Relaxed structures from a DFT study of interstitial O in a stack of monoclinic ZrO2(010) between TiN(001) electrodes with 5.5 more O per nm²

They can include metastable forms and reference structures, such as a clean host or a free molecule. Learned potentials proposed many of the starting structures, and made any amorphous part.

A periodic cell (N60O125Ti60Zr56), relaxed in r2SCAN:
301
Lattice="10.6607 0 0 3.6445 10.1684 0 0.5174 -0.2549 30.6042" pbc="T T T"
Ti 9.866 6.658 0.044
Ti 5.815 7.694 0.002
N 11.217 2.272 0.129
N 11.949 6.396 0.146
N 6.12 9.844 0.107
N 8.921 0.406 0.196
N 4.835 1.304 0.159
N 7.204 3.034 0.167
N 3.039 3.888 0.2
N 5.396 5.619 0.201
N 7.833 7.239 0.236
N 3.669 8.123 0.205
N 10.216 8.936 0.23
N 9.556 4.695 0.254
Ti 11.311 2.152 2.125
N 0.354 0.078 2.228
Ti 8.964 0.49 2.189
N 6.871 0.914 2.203
Ti 4.79 1.338 2.181
N 2.722 1.759 2.209
N 9.25 2.585 2.213
Ti 7.193 3.014 2.221
N 5.108 3.459 2.182
Ti 3.027 3.83 2.221
N 11.643 4.287 2.185
N 7.489 5.141 2.234
N 3.357 6.013 2.2
Ti 11.964 6.41 2.248
N 9.892 6.817 2.223
N 5.75 7.716 2.206
Ti 3.671 8.181 2.211
N 12.268 8.532 2.207
N 8.136 9.382 2.178
Ti 6.044 9.879 2.166
Ti 9.574 4.667 2.254
Ti 5.408 5.578 2.264
Ti 7.826 7.253 2.275
Ti 10.219 8.974 2.264
Ti 6.871 0.912 4.345
N 4.796 1.333 4.323
Ti 2.728 1.741 4.337
N 11.328 2.176 4.325
Ti 9.264 2.587 4.343
N 7.189 3.026 4.332
Ti 5.107 3.447 4.334
N 3.045 3.872 4.332
Ti 11.654 4.266 4.314
Ti 7.499 5.134 4.349
N 5.428 5.582 4.343
Ti 3.357 6.007 4.317
N 11.956 6.408 4.338
Ti 9.889 6.823 4.348
Ti 5.738 7.719 4.325
Ti 8.126 9.394 4.301
N 6.056 9.818 4.326
Ti 0.341 0.085 4.368
N 8.938 0.49 4.351
N 9.577 4.704 4.352
N 7.814 7.265 4.361
N 3.673 8.129 4.352
Ti 12.27 8.549 4.363
N 10.197 8.956 4.35
N 2.736 1.754 6.443
Ti 7.213 3.015 6.433
Ti 5.416 5.611 6.436
Ti 11.975 6.387 6.439
N 8.117 9.386 6.443
N 0.322 0.074 6.496
Ti 8.933 0.527 6.474
N 6.868 0.91 6.487
Ti 4.787 1.3 6.46
Ti 11.331 2.192 6.511
N 9.268 2.593 6.471
N 5.129 3.458 6.451
Ti 3.038 3.878 6.463
N 11.652 4.287 6.487
Ti 9.59 4.668 6.452
N 7.508 5.145 6.461
N 3.361 6.004 6.481
N 9.885 6.819 6.485
Ti 7.804 7.298 6.452
N 5.735 7.707 6.493
Ti 3.675 8.108 6.465
N 12.26 8.55 6.496
Ti 10.167 8.976 6.45
Ti 6.063 9.813 6.51
N 4.844 1.425 8.42
N 3.109 3.859 8.435
N 5.46 5.564 8.428
N 11.953 6.457 8.429
N 5.924 9.835 8.45
N 11.36 2.155 8.483
N 7.207 3.018 8.514
N 9.566 4.669 8.472
N 7.849 7.251 8.516
N 10.168 8.933 8.483
N 8.905 0.544 8.588
Ti 5.15 3.472 8.616
N 3.648 8.108 8.581
Ti 6.87 0.955 8.728
Ti 7.458 5.159 8.746
Ti 9.941 6.696 8.7
Ti 12.228 8.505 8.723
Ti 0.287 0.143 8.807
Ti 5.681 7.722 8.82
Ti 3.323 5.982 8.946
Ti 11.755 4.211 9.021
Ti 2.892 1.6 9.067
Ti 9.287 2.681 9.099
Ti 8.273 9.143 9.131
O 3.714 0.366 10.298
O 2.087 5.151 10.356
O 5.072 3.4 10.529
O 10.638 3.555 10.503
O 7.467 5.064 10.54
O 10.161 6.248 10.51
O 6.1 8.114 10.514
O 10.724 0.52 10.641
O 6.755 0.806 10.597
O 2.426 2.502 10.638
O 4.308 6.138 10.575
O 12.006 8.598 10.578
O 8.902 8.592 10.771
O 8.536 2.492 10.915
Zr 8.78 0.289 11.59
Zr 3.543 4.438 11.613
Zr 9.121 4.646 11.62
Zr 6.389 2.486 11.901
Zr 11.545 2.182 12.031
Zr 10.603 7.597 12.023
Zr 7.846 9.811 12.058
Zr 5.246 7.227 12.155
O 9.071 6.329 12.777
O 4.898 1.31 12.855
O 3.659 6.072 12.935
O 10.044 1.148 13.007
O 7.662 3.688 13.048
O 2.188 0.94 13.077
O 2.246 3.577 13.053
O 4.981 3.7 13.109
O 10.326 3.671 13.131
O 4.153 8.599 13.127
O 12.066 8.883 13.059
O 7.475 1.116 13.151
O 6.746 8.574 13.159
O 9.411 8.842 13.241
O 11.615 6.355 13.34
O 6.374 6.174 13.41
Zr 13.325 7.422 14.127
Zr 3.56 2.306 14.206
Zr 8.911 2.402 14.304
Zr 8.057 7.278 14.296
Zr 6.249 4.512 14.614
Zr 5.362 9.613 14.598
Zr 11.515 4.668 14.658
Zr 10.757 9.712 14.681
O 8.083 5.451 15.134
O 3.445 0.585 15.287
O 8.746 0.654 15.403
O 2.527 5.724 15.366
O 2.109 3.21 15.649
O 3.965 8.288 15.647
O 7.393 3.099 15.71
O 4.752 3.196 15.673
O 10.131 3.306 15.706
O 6.62 8.332 15.697
O 9.328 8.289 15.702
O 11.977 8.33 15.717
O 0.774 0.649 15.941
O 6.075 0.635 16.014
O 5.339 5.632 16.032
O 10.548 5.794 16.082
Zr 3.553 4.633 16.765
Zr 8.054 9.65 16.795
Zr 13.447 9.668 16.77
Zr 8.834 4.896 17.009
Zr 6.166 2.319 17.242
Zr 11.506 2.328 17.198
O 7.652 6.576 17.337
Zr 5.552 7.283 17.257
Zr 10.767 7.442 17.299
O 4.456 1.231 17.92
O 9.829 1.204 17.936
O 3.76 6.323 17.861
O 2.28 3.703 18.206
O 10.294 3.641 18.321
O 4.937 3.71 18.347
O 7.592 3.738 18.324
O 4.183 8.796 18.303
O 9.48 8.769 18.301
O 12.168 8.804 18.284
O 6.816 8.859 18.32
O 11.988 6.285 18.461
O 1.8 1.231 18.648
O 9.616 6.09 18.597
O 7.132 1.225 18.66
O 5.999 6.447 19.09
Zr 8.01 7.265 19.317
Zr 13.492 7.405 19.324
Zr 3.474 2.327 19.362
Zr 8.854 2.308 19.36
Zr 11.487 4.746 19.705
Zr 5.429 9.662 19.805
Zr 10.724 9.676 19.832
Zr 6.165 4.587 19.89
O 8.78 0.599 20.534
O 2.673 5.699 20.499
O 3.45 0.625 20.552
O 7.906 5.635 20.584
O 4.739 3.195 20.894
O 10.058 3.218 20.868
O 2.054 3.27 20.882
O 4.004 8.292 20.89
O 9.305 8.285 20.858
O 11.975 8.277 20.918
O 7.424 3.182 20.992
O 6.647 8.3 20.988
O 0.764 0.615 21.243
O 6.125 0.586 21.285
O 10.64 5.67 21.307
O 5.317 5.583 21.479
Zr 3.513 4.61 21.979
Zr 8.875 4.573 22
Zr 8.044 9.653 21.959
Zr 13.396 9.682 21.954
Zr 6.153 2.318 22.428
Zr 11.489 2.354 22.352
Zr 5.351 7.39 22.434
Zr 10.661 7.41 22.381
O 8.927 6.318 23.142
O 4.473 1.193 23.156
O 9.785 1.222 23.168
O 3.576 6.325 23.15
O 2.277 3.724 23.481
O 10.295 3.714 23.534
O 4.085 8.779 23.524
O 6.761 8.77 23.512
O 9.426 8.776 23.527
O 12.085 8.806 23.46
O 4.952 3.679 23.589
O 7.635 3.714 23.564
O 1.799 1.243 23.792
O 7.145 1.266 23.882
O 11.601 6.327 23.892
O 6.241 6.312 23.979
Zr 3.501 2.301 24.546
Zr 8.887 2.317 24.603
Zr 7.973 7.353 24.58
Zr 13.291 7.382 24.56
Zr 10.671 9.709 24.935
Zr 11.578 4.616 25.037
Zr 5.308 9.733 24.974
Zr 6.255 4.558 25.081
O 3.314 0.628 25.742
O 7.908 5.719 25.845
O 8.627 0.705 25.884
O 2.602 5.684 25.875
O 3.827 8.302 26.048
O 4.802 3.127 26.102
O 2.16 3.177 26.13
O 10.193 3.275 26.05
O 9.189 8.284 26.085
O 11.874 8.391 26.092
O 6.476 8.356 26.209
O 5.869 0.538 26.327
O 11.23 0.665 26.308
O 7.506 3.245 26.323
O 10.552 5.83 26.412
O 5.185 5.595 26.486
Zr 3.57 4.436 27.235
Zr 9.045 4.663 27.24
Zr 7.89 9.664 27.164
Zr 13.3 9.676 27.208
Zr 6.203 2.121 27.523
Zr 5.114 7.341 27.488
Zr 11.532 2.259 27.594
Zr 10.571 7.627 27.552
O 4.413 1.125 28.384
O 4.181 8.917 28.476
O 10.02 3.315 28.579
O 2.041 3.788 28.633
O 12.239 8.379 28.639
O 2.055 0.825 28.676
O 7.413 0.965 28.694
O 10.193 0.981 28.694
O 5.294 3.496 28.73
O 3.874 5.992 28.669
O 9.124 8.778 28.67
O 7.77 4.838 28.778
O 10.143 6.172 28.829
O 6.545 7.578 28.809
Ti 0.745 -0.109 29.928
Ti 3.366 1.23 30.025
Ti 9.781 2.404 30.232
Ti 7.371 0.761 30.477
Ti 12.285 4.005 30.487
Ti 7.954 4.889 30.526
Ti 3.875 5.887 30.542
Ti 12.665 8.298 30.506
Ti 8.798 8.997 30.542
Ti 5.52 3.337 30.563

A periodic cell (N60O125Ti60Zr56), relaxed in HSE06:
301
Lattice="10.6607 0 0 3.6445 10.1684 0 0.5174 -0.2549 30.6042" pbc="T T T"
Ti 5.805 7.671 0.038
Ti 9.861 6.657 0.067
N 6.172 9.84 0.115
N 8.897 0.399 0.204
N 4.848 1.307 0.184
N 11.127 2.329 0.163
N 7.191 3.049 0.197
N 3.028 3.902 0.219
N 5.377 5.627 0.213
N 11.943 6.4 0.174
N 3.663 8.1 0.236
N 10.212 8.927 0.243
N 9.527 4.709 0.274
N 7.835 7.239 0.251
N 0.355 0.068 2.245
Ti 8.933 0.511 2.208
N 6.855 0.935 2.209
Ti 4.805 1.341 2.187
N 2.717 1.75 2.219
Ti 11.271 2.175 2.151
N 9.22 2.613 2.229
Ti 7.199 3.018 2.246
N 5.097 3.462 2.194
N 11.623 4.306 2.184
N 7.48 5.144 2.247
N 3.337 6.033 2.204
N 9.891 6.812 2.24
N 5.732 7.734 2.217
Ti 3.656 8.224 2.184
N 12.271 8.528 2.216
N 8.122 9.395 2.188
Ti 6.057 9.911 2.169
Ti 2.986 3.814 2.259
Ti 9.582 4.655 2.293
Ti 5.371 5.585 2.311
Ti 11.962 6.4 2.27
Ti 7.83 7.255 2.318
Ti 10.203 8.988 2.299
N 8.929 0.492 4.338
N 4.784 1.339 4.328
Ti 2.709 1.769 4.348
N 11.322 2.171 4.325
N 7.168 3.037 4.338
Ti 5.074 3.504 4.331
N 3.041 3.869 4.34
Ti 11.664 4.226 4.318
Ti 7.456 5.191 4.345
Ti 3.379 5.974 4.308
N 11.943 6.419 4.341
Ti 9.855 6.875 4.348
Ti 5.747 7.685 4.316
Ti 8.144 9.352 4.311
N 6.046 9.823 4.323
Ti 0.309 0.131 4.372
Ti 6.88 0.882 4.356
Ti 9.261 2.546 4.356
N 9.562 4.718 4.356
N 5.421 5.594 4.359
N 7.802 7.274 4.376
N 3.661 8.132 4.36
Ti 12.238 8.604 4.363
N 10.189 8.961 4.362
Ti 8.908 0.543 6.436
N 2.731 1.746 6.423
Ti 7.214 3.036 6.414
N 5.126 3.466 6.44
Ti 3.015 3.882 6.435
Ti 9.6 4.667 6.42
Ti 5.39 5.625 6.41
Ti 11.978 6.367 6.423
Ti 7.805 7.296 6.439
Ti 10.152 8.971 6.433
N 0.305 0.073 6.469
N 6.85 0.928 6.495
Ti 4.781 1.296 6.48
Ti 11.309 2.215 6.466
N 9.247 2.61 6.476
N 11.64 4.294 6.497
N 7.506 5.134 6.46
N 3.347 6.018 6.475
N 9.888 6.806 6.474
N 5.717 7.725 6.496
Ti 3.661 8.095 6.479
N 12.262 8.545 6.488
N 8.101 9.399 6.453
Ti 6.062 9.813 6.536
N 4.832 1.488 8.401
N 3.102 3.851 8.411
N 5.434 5.587 8.426
N 11.954 6.454 8.425
N 5.855 9.876 8.436
N 11.329 2.163 8.459
N 7.189 3.031 8.498
N 9.572 4.677 8.456
N 7.867 7.23 8.507
N 3.637 8.095 8.546
N 10.184 8.91 8.469
N 8.884 0.56 8.567
Ti 5.117 3.502 8.607
Ti 6.888 1.014 8.71
Ti 7.453 5.15 8.728
Ti 9.969 6.624 8.705
Ti 12.216 8.505 8.711
Ti 10.911 0.214 8.782
Ti 5.637 7.698 8.799
Ti 3.309 5.959 8.943
Ti 11.746 4.174 8.985
Ti 2.917 1.541 9.072
Ti 9.267 2.698 9.069
Ti 8.349 9.043 9.122
O 3.788 0.261 10.23
O 2.108 5.063 10.33
O 5.063 3.436 10.527
O 10.634 3.541 10.485
O 7.503 5.066 10.508
O 10.196 6.219 10.515
O 6.075 8.079 10.475
O 10.684 0.529 10.618
O 6.745 0.827 10.577
O 2.417 2.364 10.623
O 4.255 6.175 10.588
O 12.005 8.612 10.556
O 8.959 8.532 10.769
O 8.515 2.511 10.899
Zr 8.757 0.309 11.569
Zr 3.562 4.483 11.641
Zr 9.132 4.633 11.61
Zr 6.386 2.498 11.886
Zr 11.542 2.177 12.017
Zr 10.63 7.575 12.022
Zr 7.919 9.784 12.018
Zr 5.253 7.252 12.152
O 4.862 1.319 12.802
O 9.1 6.322 12.777
O 10.009 1.175 12.966
O 2.263 3.579 13.028
O 7.665 3.688 13.04
O 3.697 6.085 12.957
O 12.076 8.879 13.047
O 7.457 1.121 13.143
O 4.994 3.695 13.113
O 10.337 3.674 13.129
O 6.771 8.606 13.128
O 2.128 0.981 13.152
O 4.178 8.596 13.156
O 9.439 8.834 13.23
O 11.65 6.354 13.345
O 6.39 6.195 13.398
Zr 13.339 7.426 14.141
Zr 3.556 2.3 14.196
Zr 8.91 2.405 14.294
Zr 8.065 7.279 14.273
Zr 6.255 4.525 14.606
Zr 5.383 9.621 14.612
Zr 11.523 4.668 14.657
Zr 10.776 9.711 14.674
O 8.074 5.471 15.138
O 3.465 0.585 15.288
O 8.76 0.653 15.387
O 2.53 5.725 15.371
O 2.109 3.22 15.643
O 7.385 3.107 15.692
O 4.75 3.203 15.667
O 10.132 3.307 15.698
O 3.968 8.304 15.657
O 6.635 8.331 15.691
O 9.335 8.29 15.691
O 11.987 8.34 15.715
O 0.788 0.644 15.962
O 6.092 0.626 16.014
O 5.335 5.633 16.024
O 10.554 5.79 16.081
Zr 3.566 4.633 16.758
Zr 8.076 9.646 16.787
Zr 13.46 9.675 16.771
Zr 8.84 4.907 17.001
Zr 6.176 2.313 17.232
Zr 11.513 2.33 17.198
O 7.635 6.56 17.343
Zr 5.566 7.272 17.259
Zr 10.785 7.434 17.3
O 4.479 1.225 17.919
O 9.844 1.21 17.934
O 3.775 6.313 17.868
O 2.303 3.69 18.202
O 10.314 3.64 18.332
O 4.959 3.694 18.347
O 7.613 3.726 18.315
O 4.195 8.784 18.311
O 6.832 8.848 18.317
O 9.502 8.761 18.294
O 12.188 8.789 18.28
O 11.989 6.283 18.487
O 1.818 1.232 18.647
O 9.611 6.105 18.559
O 7.152 1.226 18.655
O 6.013 6.442 19.094
Zr 8.016 7.255 19.303
Zr 13.503 7.394 19.322
Zr 3.491 2.314 19.353
Zr 8.864 2.305 19.354
Zr 11.515 4.727 19.719
Zr 5.442 9.663 19.801
Zr 10.735 9.681 19.829
Zr 6.174 4.589 19.891
O 3.457 0.62 20.546
O 8.784 0.597 20.532
O 2.675 5.697 20.513
O 7.916 5.627 20.574
O 4.742 3.203 20.894
O 10.063 3.216 20.873
O 2.059 3.272 20.887
O 4.004 8.294 20.893
O 9.309 8.291 20.855
O 11.974 8.291 20.922
O 7.423 3.19 20.997
O 6.643 8.314 20.998
O 0.77 0.609 21.243
O 6.122 0.586 21.277
O 10.637 5.668 21.294
O 5.314 5.584 21.474
Zr 13.406 9.683 21.949
Zr 3.525 4.608 21.982
Zr 8.882 4.566 21.993
Zr 8.054 9.653 21.955
Zr 6.156 2.31 22.428
Zr 11.497 2.341 22.355
Zr 5.354 7.387 22.435
Zr 10.669 7.402 22.371
O 8.944 6.307 23.136
O 4.479 1.192 23.153
O 9.8 1.219 23.162
O 3.593 6.317 23.16
O 2.288 3.708 23.482
O 10.305 3.698 23.531
O 6.781 8.748 23.52
O 4.103 8.768 23.53
O 9.446 8.762 23.518
O 12.105 8.787 23.46
O 4.964 3.66 23.599
O 7.644 3.701 23.568
O 1.809 1.234 23.8
O 7.16 1.251 23.869
O 11.612 6.32 23.89
O 6.259 6.3 23.97
Zr 3.501 2.291 24.548
Zr 8.89 2.304 24.59
Zr 7.988 7.328 24.565
Zr 13.3 7.37 24.557
Zr 10.697 9.697 24.925
Zr 11.569 4.615 25.038
Zr 5.328 9.726 24.984
Zr 6.252 4.563 25.088
O 3.331 0.616 25.738
O 7.904 5.706 25.839
O 8.649 0.687 25.86
O 2.586 5.68 25.876
O 10.173 3.269 26.046
O 4.778 3.134 26.118
O 2.143 3.184 26.135
O 3.839 8.29 26.051
O 9.217 8.262 26.067
O 11.887 8.385 26.094
O 6.488 8.355 26.235
O 5.896 0.527 26.321
O 11.258 0.65 26.323
O 7.483 3.243 26.34
O 10.54 5.805 26.429
O 5.176 5.597 26.489
Zr 7.944 9.627 27.12
Zr 3.551 4.453 27.241
Zr 9.026 4.644 27.241
Zr 13.319 9.662 27.187
Zr 6.169 2.123 27.526
Zr 5.111 7.332 27.515
Zr 11.528 2.269 27.596
Zr 10.593 7.61 27.563
O 4.407 1.042 28.394
O 4.185 8.933 28.489
O 10.032 3.333 28.585
O 2.038 3.796 28.641
O 12.238 8.4 28.643
O 2.009 0.913 28.748
O 7.369 1.017 28.728
O 10.161 0.978 28.663
O 3.875 5.989 28.679
O 9.126 8.735 28.659
O 5.273 3.456 28.759
O 7.81 4.846 28.812
O 10.199 6.189 28.863
O 6.506 7.548 28.853
Ti 0.663 -0.016 29.862
Ti 3.44 1.161 30.033
Ti 9.766 2.541 30.273
Ti 7.364 0.811 30.493
Ti 12.315 4.001 30.499
Ti 12.623 8.318 30.525
Ti 8.805 8.933 30.541
Ti 5.502 3.383 30.595
Ti 7.929 4.927 30.563
Ti 3.867 5.896 30.568
